Relaxed structures from a DFT study of these cases:
- the reaction Hacac → C5H7O2* + H* (by C-H scission; Hacac = acetylacetone (enol)) on bare Ru(0001)
- the reaction Hacac → acac* + H* (by O-H scission; Hacac = acetylacetone (enol)) on bare Ru(0001)
- acetylacetone (enol) adsorbed on bare Ru(0001)

They can include metastable forms and reference structures, such as a clean host or a free molecule. Learned potentials proposed many of the starting structures, and made any amorphous part.

A slab (C5H8O2Ru64), relaxed in r2SCAN+rVV10 with the first 32 atoms held:
79
Lattice="10.788 0 0 -5.394 9.3427 0 0 0 27.5" pbc="T T F"
Ru 0 1.557 6
Ru 2.697 1.557 6
Ru 5.394 1.557 6
Ru 8.091 1.557 6
Ru -1.348 3.893 6
Ru 1.348 3.893 6
Ru 4.045 3.893 6
Ru 6.743 3.893 6
Ru -2.697 6.228 6
Ru 0 6.228 6
Ru 2.697 6.228 6
Ru 5.394 6.228 6
Ru -4.045 8.564 6
Ru -1.348 8.564 6
Ru 1.348 8.564 6
Ru 4.045 8.564 6
Ru 1.348 0.779 8.126
Ru 4.045 0.779 8.126
Ru 6.743 0.779 8.126
Ru 9.44 0.779 8.126
Ru 0 3.114 8.126
Ru 2.697 3.114 8.126
Ru 5.394 3.114 8.126
Ru 8.091 3.114 8.126
Ru -1.348 5.45 8.126
Ru 1.348 5.45 8.126
Ru 4.045 5.45 8.126
Ru 6.743 5.45 8.126
Ru -2.697 7.786 8.126
Ru 0 7.786 8.126
Ru 2.697 7.786 8.126
Ru 5.394 7.786 8.126
Ru 2.701 1.561 10.249
Ru 5.391 1.561 10.243
Ru 2.699 6.233 10.248
Ru -1.344 8.567 10.246
Ru 1.348 8.565 10.245
Ru -0.001 1.56 10.252
Ru 8.1 1.564 10.25
Ru -1.342 3.897 10.258
Ru 1.344 3.893 10.258
Ru 4.048 3.891 10.254
Ru 6.748 3.89 10.256
Ru -2.694 6.229 10.252
Ru -0.003 6.226 10.254
Ru 5.393 6.228 10.26
Ru -4.041 8.558 10.259
Ru 4.039 8.567 10.254
Ru 1.351 0.738 12.297
Ru 4.066 0.762 12.289
Ru 6.739 0.787 12.298
Ru 9.397 0.759 12.29
Ru 2.72 3.118 12.317
Ru 5.418 3.116 12.297
Ru 8.051 3.088 12.295
Ru 1.354 5.499 12.31
Ru 4.077 5.466 12.285
Ru 6.705 5.451 12.297
Ru -2.706 7.806 12.282
Ru 0.001 7.845 12.282
Ru 2.709 7.809 12.292
Ru 5.383 7.767 12.293
Ru -0.001 3.05 12.43
Ru -1.377 5.474 12.402
H -1.972 6.127 14.007
C 0.977 2.575 14.418
C -0.079 4.846 14.445
O 1.123 5.419 14.402
H 1.627 0.478 14.453
O 2.256 3.17 14.48
C -0.166 3.412 14.568
H 2.064 4.16 14.577
C -1.24 5.678 14.837
C 0.998 1.204 15.016
H -1.071 2.987 14.987
H -0.007 0.791 15.098
H -0.899 6.596 15.314
H -1.95 5.13 15.457
H 1.468 1.255 16.005

A slab (C5H8O2Ru64), relaxed in r2SCAN+rVV10 with the first 32 atoms held:
79
Lattice="10.788 0 0 -5.394 9.3427 0 0 0 27.5" pbc="T T F"
Ru 0 1.557 6
Ru 2.697 1.557 6
Ru 5.394 1.557 6
Ru 8.091 1.557 6
Ru -1.348 3.893 6
Ru 1.348 3.893 6
Ru 4.045 3.893 6
Ru 6.743 3.893 6
Ru -2.697 6.228 6
Ru 0 6.228 6
Ru 2.697 6.228 6
Ru 5.394 6.228 6
Ru -4.045 8.564 6
Ru -1.348 8.564 6
Ru 1.348 8.564 6
Ru 4.045 8.564 6
Ru 1.348 0.779 8.126
Ru 4.045 0.779 8.126
Ru 6.743 0.779 8.126
Ru 9.44 0.779 8.126
Ru 0 3.114 8.126
Ru 2.697 3.114 8.126
Ru 5.394 3.114 8.126
Ru 8.091 3.114 8.126
Ru -1.348 5.45 8.126
Ru 1.348 5.45 8.126
Ru 4.045 5.45 8.126
Ru 6.743 5.45 8.126
Ru -2.697 7.786 8.126
Ru 0 7.786 8.126
Ru 2.697 7.786 8.126
Ru 5.394 7.786 8.126
Ru 5.386 1.557 10.249
Ru -1.345 3.887 10.239
Ru 1.349 3.902 10.23
Ru 4.039 3.894 10.249
Ru 6.741 3.896 10.248
Ru -2.704 6.227 10.244
Ru 0.004 6.217 10.238
Ru 1.363 8.575 10.234
Ru 0.001 1.549 10.263
Ru 2.696 1.555 10.254
Ru 8.083 1.56 10.257
Ru 2.678 6.218 10.262
Ru 5.393 6.231 10.265
Ru -4.042 8.564 10.267
Ru -1.356 8.57 10.263
Ru 4.059 8.566 10.266
Ru 1.349 0.789 12.303
Ru 4.03 0.831 12.298
Ru 6.752 0.805 12.29
Ru 9.438 0.793 12.303
Ru -0.002 3.08 12.287
Ru 2.692 3.123 12.302
Ru 5.379 3.112 12.301
Ru 8.079 3.086 12.287
Ru 4.036 5.439 12.299
Ru 6.694 5.438 12.3
Ru 0.061 7.825 12.275
Ru 2.736 7.814 12.291
Ru 5.392 7.79 12.305
Ru -1.385 5.397 12.373
Ru 1.335 5.501 12.398
Ru -2.695 7.777 12.351
O 0.341 7.593 14.288
C -1.881 5.86 14.436
C 0.662 6.251 14.393
C -0.528 5.392 14.458
O -2.144 7.252 14.498
H -1.219 7.658 14.551
H 6.823 5.338 14.695
H -0.381 4.391 14.854
H 7.966 4.021 15.045
C 7.813 5.099 15.121
H 2.642 6.575 15.165
H 2.035 4.929 15.416
C 1.756 5.983 15.401
H -3.019 5.388 16.178
H 1.404 6.274 16.4

A slab (C5H8O2Ru64), relaxed in r2SCAN+rVV10 with the first 32 atoms held:
79
Lattice="10.788 0 0 -5.394 9.3427 0 0 0 27.5" pbc="T T F"
Ru 0 1.557 6
Ru 2.697 1.557 6
Ru 5.394 1.557 6
Ru 8.091 1.557 6
Ru -1.348 3.893 6
Ru 1.348 3.893 6
Ru 4.045 3.893 6
Ru 6.743 3.893 6
Ru -2.697 6.228 6
Ru 0 6.228 6
Ru 2.697 6.228 6
Ru 5.394 6.228 6
Ru -4.045 8.564 6
Ru -1.348 8.564 6
Ru 1.348 8.564 6
Ru 4.045 8.564 6
Ru 1.348 0.779 8.126
Ru 4.045 0.779 8.126
Ru 6.743 0.779 8.126
Ru 9.44 0.779 8.126
Ru 0 3.114 8.126
Ru 2.697 3.114 8.126
Ru 5.394 3.114 8.126
Ru 8.091 3.114 8.126
Ru -1.348 5.45 8.126
Ru 1.348 5.45 8.126
Ru 4.045 5.45 8.126
Ru 6.743 5.45 8.126
Ru -2.697 7.786 8.126
Ru 0 7.786 8.126
Ru 2.697 7.786 8.126
Ru 5.394 7.786 8.126
Ru 2.696 6.23 10.245
Ru -4.043 8.571 10.239
Ru 1.346 8.57 10.242
Ru 4.052 8.576 10.245
Ru 0.006 1.557 10.257
Ru 2.69 1.555 10.27
Ru 5.391 1.558 10.258
Ru 8.089 1.557 10.257
Ru -1.356 3.903 10.258
Ru 1.346 3.901 10.251
Ru 4.044 3.903 10.255
Ru 6.738 3.895 10.257
Ru -2.697 6.233 10.256
Ru 0.005 6.234 10.251
Ru 5.387 6.237 10.258
Ru -1.356 8.567 10.25
Ru 4.085 0.77 12.336
Ru 6.776 0.786 12.295
Ru 9.406 0.753 12.292
Ru -0.04 3.138 12.298
Ru 5.426 3.141 12.29
Ru 8.063 3.123 12.295
Ru 2.698 3.152 12.313
Ru -1.352 5.47 12.286
Ru 1.341 5.489 12.293
Ru 4.055 5.482 12.297
Ru 6.735 5.452 12.3
Ru -2.718 7.755 12.303
Ru 0.028 7.764 12.285
Ru 2.692 7.791 12.301
Ru 5.374 7.779 12.295
Ru 1.323 0.822 12.477
C 1.39 1.866 14.406
O 4.029 0.794 14.477
O 2.481 2.778 14.47
H -0.174 3.397 14.478
C 1.679 0.476 14.632
H 3.294 2.192 14.59
C -2.374 9.321 14.657
C 0.175 2.492 15.021
H -1.107 7.622 15.012
H -0.653 1.786 15.075
H -2.85 7.249 15.094
H -4.49 9.189 15.056
C -2.086 8 15.306
H 0.426 2.857 16.025
H -2.075 8.175 16.39

A slab (C5H8O2Ru64), relaxed in r2SCAN+rVV10 with the first 32 atoms held:
79
Lattice="10.788 0 0 -5.394 9.3427 0 0 0 27.5" pbc="T T F"
Ru 0 1.557 6
Ru 2.697 1.557 6
Ru 5.394 1.557 6
Ru 8.091 1.557 6
Ru -1.348 3.893 6
Ru 1.348 3.893 6
Ru 4.045 3.893 6
Ru 6.743 3.893 6
Ru -2.697 6.228 6
Ru 0 6.228 6
Ru 2.697 6.228 6
Ru 5.394 6.228 6
Ru -4.045 8.564 6
Ru -1.348 8.564 6
Ru 1.348 8.564 6
Ru 4.045 8.564 6
Ru 1.348 0.779 8.126
Ru 4.045 0.779 8.126
Ru 6.743 0.779 8.126
Ru 9.44 0.779 8.126
Ru 0 3.114 8.126
Ru 2.697 3.114 8.126
Ru 5.394 3.114 8.126
Ru 8.091 3.114 8.126
Ru -1.348 5.45 8.126
Ru 1.348 5.45 8.126
Ru 4.045 5.45 8.126
Ru 6.743 5.45 8.126
Ru -2.697 7.786 8.126
Ru 0 7.786 8.126
Ru 2.697 7.786 8.126
Ru 5.394 7.786 8.126
Ru -1.35 3.89 10.247
Ru 1.345 3.899 10.241
Ru -0.006 6.228 10.246
Ru -4.05 8.556 10.24
Ru -1.354 8.568 10.244
Ru 1.349 8.568 10.235
Ru -0.01 1.566 10.27
Ru 2.689 1.558 10.263
Ru 5.391 1.557 10.255
Ru 8.098 1.558 10.257
Ru 4.048 3.892 10.253
Ru 6.739 3.889 10.258
Ru -2.695 6.235 10.253
Ru 2.694 6.233 10.258
Ru 5.385 6.224 10.257
Ru 4.042 8.571 10.257
Ru 1.354 0.725 12.308
Ru 4.071 0.76 12.286
Ru 6.702 0.785 12.293
Ru 2.711 3.122 12.32
Ru 5.404 3.111 12.295
Ru 8.05 3.147 12.293
Ru 6.741 5.446 12.294
Ru -1.387 5.477 12.286
Ru 1.349 5.496 12.297
Ru 4.061 5.462 12.293
Ru 5.398 7.724 12.285
Ru -2.692 7.769 12.289
Ru -0.008 7.808 12.294
Ru 2.677 7.763 12.282
Ru 9.415 0.745 12.436
Ru -0.033 3.183 12.43
H 8.763 0.038 13.989
O 1.07 0.779 14.39
C -0.149 1.323 14.427
C 0.877 3.619 14.417
C -0.253 2.761 14.549
O 2.171 3.052 14.476
H 1.54 5.699 14.512
H 2.001 2.06 14.57
C 9.5 0.478 14.837
H -1.163 3.173 14.972
C 0.874 4.981 15.036
H -0.129 5.404 15.067
H 4.456 8.894 15.289
H 8.783 1.006 15.465
H 1.283 4.912 16.052

A slab (C5H8O2Ru64), relaxed in r2SCAN+rVV10 with the first 32 atoms held:
79
Lattice="10.788 0 0 -5.394 9.3427 0 0 0 27.5" pbc="T T F"
Ru 0 1.557 6
Ru 2.697 1.557 6
Ru 5.394 1.557 6
Ru 8.091 1.557 6
Ru -1.348 3.893 6
Ru 1.348 3.893 6
Ru 4.045 3.893 6
Ru 6.743 3.893 6
Ru -2.697 6.228 6
Ru 0 6.228 6
Ru 2.697 6.228 6
Ru 5.394 6.228 6
Ru -4.045 8.564 6
Ru -1.348 8.564 6
Ru 1.348 8.564 6
Ru 4.045 8.564 6
Ru 1.348 0.779 8.126
Ru 4.045 0.779 8.126
Ru 6.743 0.779 8.126
Ru 9.44 0.779 8.126
Ru 0 3.114 8.126
Ru 2.697 3.114 8.126
Ru 5.394 3.114 8.126
Ru 8.091 3.114 8.126
Ru -1.348 5.45 8.126
Ru 1.348 5.45 8.126
Ru 4.045 5.45 8.126
Ru 6.743 5.45 8.126
Ru -2.697 7.786 8.126
Ru 0 7.786 8.126
Ru 2.697 7.786 8.126
Ru 5.394 7.786 8.126
Ru -0.005 1.557 10.242
Ru 4.053 3.897 10.24
Ru 2.694 6.227 10.244
Ru -4.044 8.568 10.247
Ru 1.344 8.566 10.235
Ru 4.047 8.561 10.246
Ru 2.693 1.548 10.27
Ru 5.387 1.554 10.256
Ru 8.086 1.557 10.26
Ru -1.351 3.899 10.254
Ru 1.349 3.89 10.263
Ru 6.75 3.892 10.258
Ru -2.694 6.23 10.258
Ru 0 6.229 10.254
Ru 5.385 6.231 10.253
Ru -1.354 8.573 10.255
Ru 6.768 0.777 12.282
Ru 9.396 0.76 12.299
Ru -0.013 3.132 12.321
Ru 8.07 3.127 12.293
Ru 2.739 3.153 12.308
Ru 5.444 3.154 12.285
Ru -1.353 5.466 12.296
Ru 1.349 5.487 12.286
Ru 4.053 5.469 12.289
Ru 6.744 5.458 12.294
Ru -2.708 7.74 12.292
Ru 5.387 7.744 12.285
Ru 0.012 7.754 12.292
Ru 2.679 7.775 12.294
Ru 1.304 0.721 12.428
Ru 4.081 0.781 12.436
H 5.033 0.576 13.983
C 0.477 1.293 14.414
C 2.979 1.545 14.427
O 2.844 2.873 14.389
C 1.783 0.738 14.547
H 9.131 0.821 14.484
O 0.324 2.697 14.473
H 1.27 3.043 14.569
C 4.278 0.976 14.836
C 10.08 0.612 15.023
H -3.515 9.086 14.967
H 4.825 8.875 15.068
H 4.905 1.736 15.301
H 4.178 0.082 15.45
H 9.916 1.011 16.031

A slab (C5H8O2Ru64), relaxed in r2SCAN+rVV10 with the first 32 atoms held:
79
Lattice="10.788 0 0 -5.394 9.3427 0 0 0 27.5" pbc="T T F"
Ru 0 1.557 6
Ru 2.697 1.557 6
Ru 5.394 1.557 6
Ru 8.091 1.557 6
Ru -1.348 3.893 6
Ru 1.348 3.893 6
Ru 4.045 3.893 6
Ru 6.743 3.893 6
Ru -2.697 6.228 6
Ru 0 6.228 6
Ru 2.697 6.228 6
Ru 5.394 6.228 6
Ru -4.045 8.564 6
Ru -1.348 8.564 6
Ru 1.348 8.564 6
Ru 4.045 8.564 6
Ru 1.348 0.779 8.126
Ru 4.045 0.779 8.126
Ru 6.743 0.779 8.126
Ru 9.44 0.779 8.126
Ru 0 3.114 8.126
Ru 2.697 3.114 8.126
Ru 5.394 3.114 8.126
Ru 8.091 3.114 8.126
Ru -1.348 5.45 8.126
Ru 1.348 5.45 8.126
Ru 4.045 5.45 8.126
Ru 6.743 5.45 8.126
Ru -2.697 7.786 8.126
Ru 0 7.786 8.126
Ru 2.697 7.786 8.126
Ru 5.394 7.786 8.126
Ru 0 1.56 10.247
Ru -2.7 6.229 10.249
Ru 2.697 1.561 10.256
Ru 5.392 1.56 10.251
Ru 8.09 1.556 10.254
Ru -1.349 3.893 10.255
Ru 1.349 3.895 10.256
Ru 4.042 3.892 10.258
Ru 6.741 3.895 10.253
Ru 0 6.23 10.257
Ru 2.696 6.229 10.25
Ru 5.392 6.231 10.252
Ru -4.049 8.566 10.254
Ru -1.349 8.568 10.256
Ru 1.347 8.566 10.253
Ru 4.043 8.568 10.253
Ru 1.339 0.749 12.292
Ru 4.053 0.757 12.298
Ru 6.737 0.784 12.307
Ru 9.441 0.784 12.308
Ru -0.035 3.125 12.292
Ru 5.418 3.107 12.295
Ru 8.086 3.113 12.305
Ru -1.35 5.448 12.302
Ru 1.331 5.474 12.298
Ru 4.048 5.479 12.295
Ru 6.744 5.455 12.298
Ru -2.703 7.791 12.302
Ru 0 7.789 12.307
Ru 2.696 7.784 12.306
Ru 5.389 7.787 12.305
Ru 2.698 3.119 12.364
O 2.448 2.974 14.481
H 5.063 3.486 14.902
H 4.17 5 14.891
H 1.08 2.163 15.076
C 3.049 3.322 15.547
C 4.324 4.075 15.467
O 0.605 1.872 15.898
H 4.73 4.32 16.446
C 2.489 2.983 16.803
C 1.313 2.281 16.93
H 3.008 3.283 17.701
C 0.72 1.907 18.238
H 0.646 0.82 18.305
H -0.297 2.298 18.302
H 1.312 2.284 19.069

A slab (C5H8O2Ru64), relaxed in r2SCAN+rVV10 with the first 32 atoms held:
79
Lattice="10.788 0 0 -5.394 9.3427 0 0 0 27.5" pbc="T T F"
Ru 0 1.557 6
Ru 2.697 1.557 6
Ru 5.394 1.557 6
Ru 8.091 1.557 6
Ru -1.348 3.893 6
Ru 1.348 3.893 6
Ru 4.045 3.893 6
Ru 6.743 3.893 6
Ru -2.697 6.228 6
Ru 0 6.228 6
Ru 2.697 6.228 6
Ru 5.394 6.228 6
Ru -4.045 8.564 6
Ru -1.348 8.564 6
Ru 1.348 8.564 6
Ru 4.045 8.564 6
Ru 1.348 0.779 8.126
Ru 4.045 0.779 8.126
Ru 6.743 0.779 8.126
Ru 9.44 0.779 8.126
Ru 0 3.114 8.126
Ru 2.697 3.114 8.126
Ru 5.394 3.114 8.126
Ru 8.091 3.114 8.126
Ru -1.348 5.45 8.126
Ru 1.348 5.45 8.126
Ru 4.045 5.45 8.126
Ru 6.743 5.45 8.126
Ru -2.697 7.786 8.126
Ru 0 7.786 8.126
Ru 2.697 7.786 8.126
Ru 5.394 7.786 8.126
Ru 5.39 1.563 10.249
Ru -1.356 3.902 10.244
Ru 4.044 3.892 10.241
Ru -2.694 6.231 10.243
Ru 0.002 6.238 10.238
Ru 2.687 6.234 10.249
Ru -4.055 8.565 10.245
Ru 1.344 8.568 10.249
Ru 0.001 1.558 10.266
Ru 2.695 1.563 10.262
Ru 8.088 1.565 10.261
Ru 1.349 3.897 10.262
Ru 6.733 3.893 10.252
Ru 5.389 6.231 10.254
Ru -1.348 8.563 10.257
Ru 4.044 8.56 10.254
Ru 1.31 0.787 12.309
Ru 4.038 0.794 12.316
Ru 6.767 0.804 12.296
Ru 9.44 0.778 12.292
Ru -0.015 3.101 12.311
Ru 2.699 3.147 12.322
Ru 5.384 3.139 12.291
Ru 8.086 3.102 12.284
Ru -1.375 5.416 12.338
Ru 1.381 5.449 12.29
Ru 6.7 5.432 12.283
Ru 4.025 5.45 12.303
Ru -2.745 7.773 12.3
Ru 2.727 7.765 12.287
Ru 5.353 7.793 12.292
Ru 0.044 7.825 12.435
H 1.332 2.335 13.394
O -2.604 7.619 14.395
O 4.199 0.347 14.485
H 6.815 1.124 14.518
C -1.68 5.409 14.511
C -1.536 6.828 14.456
C -0.058 8.859 14.453
C -0.232 7.453 14.568
H -1.969 9.037 14.574
H -2.666 5.06 14.811
H -0.856 4.857 14.956
H 0.579 6.863 14.981
C 6.518 0.203 15.06
H 1.986 8.882 15.111
H 6.248 0.546 16.066

A slab (C5H8O2Ru64), relaxed in r2SCAN+rVV10 with the first 32 atoms held:
79
Lattice="10.788 0 0 -5.394 9.3427 0 0 0 27.5" pbc="T T F"
Ru 0 1.557 6
Ru 2.697 1.557 6
Ru 5.394 1.557 6
Ru 8.091 1.557 6
Ru -1.348 3.893 6
Ru 1.348 3.893 6
Ru 4.045 3.893 6
Ru 6.743 3.893 6
Ru -2.697 6.228 6
Ru 0 6.228 6
Ru 2.697 6.228 6
Ru 5.394 6.228 6
Ru -4.045 8.564 6
Ru -1.348 8.564 6
Ru 1.348 8.564 6
Ru 4.045 8.564 6
Ru 1.348 0.779 8.126
Ru 4.045 0.779 8.126
Ru 6.743 0.779 8.126
Ru 9.44 0.779 8.126
Ru 0 3.114 8.126
Ru 2.697 3.114 8.126
Ru 5.394 3.114 8.126
Ru 8.091 3.114 8.126
Ru -1.348 5.45 8.126
Ru 1.348 5.45 8.126
Ru 4.045 5.45 8.126
Ru 6.743 5.45 8.126
Ru -2.697 7.786 8.126
Ru 0 7.786 8.126
Ru 2.697 7.786 8.126
Ru 5.394 7.786 8.126
Ru -0.01 1.564 10.248
Ru -1.347 3.898 10.242
Ru 1.343 8.565 10.246
Ru 2.69 1.556 10.255
Ru 5.393 1.563 10.259
Ru 8.087 1.556 10.25
Ru 1.342 3.897 10.256
Ru 4.038 3.898 10.256
Ru 6.736 3.897 10.255
Ru -2.703 6.227 10.251
Ru -0.006 6.231 10.253
Ru 2.692 6.231 10.252
Ru 5.389 6.23 10.257
Ru -4.048 8.57 10.253
Ru -1.351 8.565 10.262
Ru 4.04 8.568 10.25
Ru 1.34 0.782 12.278
Ru 4.042 0.754 12.293
Ru 6.716 0.785 12.311
Ru 9.449 0.815 12.285
Ru -0.037 3.09 12.285
Ru 2.688 3.066 12.337
Ru 5.416 3.107 12.308
Ru 8.101 3.13 12.322
Ru 1.313 5.45 12.314
Ru 4.064 5.442 12.342
Ru 6.779 5.436 12.291
Ru -1.389 5.457 12.292
Ru -2.677 7.788 12.291
Ru -0.039 7.807 12.288
Ru 2.684 7.819 12.307
Ru 5.43 7.815 12.338
H 6.739 2.342 13.404
H 2.278 2.602 14.186
H 5.65 8.406 14.18
O 1.466 5.325 14.363
O 2.872 7.761 14.358
C 2.643 4.798 14.485
C 3.86 5.565 14.523
C 3.916 7.004 14.482
C 2.708 3.368 14.922
H 4.726 5.066 14.945
C 5.188 7.662 14.92
H 3.703 3.039 15.211
H 5.964 6.963 15.222
H 1.993 3.229 15.74
H 4.948 8.359 15.73
